Relaxed structures: R-3m NaLuS2(0001) on R-3m YOF(0001)

2 cells of NaLuS2(0001) on 2 of YOF(0001), with [11-20] along [1-210]; the film is strained by −2.0% and −2.0% in the plane and +1.5% along its normal. The learned potential PET-MAD placed the film on the substrate, for up to three pairs of terminations. DFT then relaxed up to 6 Å on each side of the interface, with the rest of the substrate held and the rest of the film rigid, and the same atoms of each slab alone.

The interface (12 F, 6 Lu, 6 Na, 12 O, 12 S and 12 Y atoms), relaxed in r2SCAN+rVV10:
60
Lattice="3.786 0 0 0 6.5576 0 0 0 51.2" pbc="T T F"
F 1.896 1.097 6.592
F 0.003 4.375 6.592
Y 0 2.186 7.654
Y 1.893 5.464 7.654
O 0.002 0 8.225
O 1.895 3.279 8.225
O 0.001 2.186 9.91
O 1.894 5.465 9.91
Y 3.785 0.001 10.473
Y 1.892 3.279 10.473
F 1.893 1.093 11.532
F 0 4.372 11.532
F 0 0 12.889
F 1.893 3.279 12.889
Y 1.893 1.093 13.935
Y 0 4.372 13.935
O 0 2.186 14.491
O 1.893 5.465 14.491
O 1.893 1.093 16.208
O 0 4.372 16.208
Y 0 2.186 16.763
Y 1.893 5.465 16.763
F 0 0 17.809
F 1.893 3.279 17.809
F 0 2.183 19.168
F 1.893 5.468 19.178
Y 1.892 3.296 20.221
Y 3.785 6.542 20.228
O 1.892 1.108 20.771
O 3.785 4.359 20.792
O 1.891 3.321 22.495
O 3.784 6.523 22.467
Y 1.891 1.124 22.983
Y 3.784 4.346 23.102
F 3.784 2.086 24.001
F 1.891 5.608 24.109
Na 3.78 0.101 25.42
S 3.779 4.412 26.737
S 1.887 1.217 26.801
Lu 3.779 2.289 28.298
Lu 1.886 5.522 28.259
S 3.779 0.074 29.766
S 1.886 3.367 29.799
Na 1.885 1.175 31.601
Na 3.779 4.453 31.601
S 3.778 2.269 33.409
S 1.885 5.548 33.409
Lu 3.779 0.082 34.92
Lu 1.886 3.361 34.92
S 1.886 1.175 36.43
S 3.779 4.454 36.43
Na 3.779 2.268 38.238
Na 1.885 5.546 38.238
S 3.778 0.072 40.032
S 1.885 3.371 40.022
Lu 1.884 1.194 41.536
Lu 3.778 4.437 41.551
S 3.779 2.279 43.047
S 1.885 5.533 43.082
Na 3.78 0.107 44.482

The strained slab of R-3m NaLuS2(0001) alone (6 Lu, 6 Na and 12 S atoms), relaxed in r2SCAN+rVV10:
24
Lattice="3.786 0 0 0 6.5576 0 0 0 33.6" pbc="T T F"
Na 3.763 0.065 7.229
S 1.869 1.197 8.642
S 3.762 4.445 8.669
Lu 3.762 2.294 10.158
Lu 1.869 5.532 10.168
S 3.762 0.099 11.662
S 1.869 3.355 11.671
Na 1.869 1.181 13.479
Na 3.762 4.46 13.479
S 3.762 2.275 15.288
S 1.869 5.554 15.288
Lu 3.763 0.088 16.799
Lu 1.869 3.367 16.799
S 1.869 1.181 18.309
S 3.762 4.46 18.309
Na 3.762 2.274 20.116
Na 1.869 5.552 20.116
S 3.762 0.078 21.91
S 1.869 3.377 21.901
Lu 1.868 1.2 23.415
Lu 3.761 4.444 23.43
S 3.763 2.285 24.926
S 1.868 5.539 24.961
Na 3.763 0.114 26.36
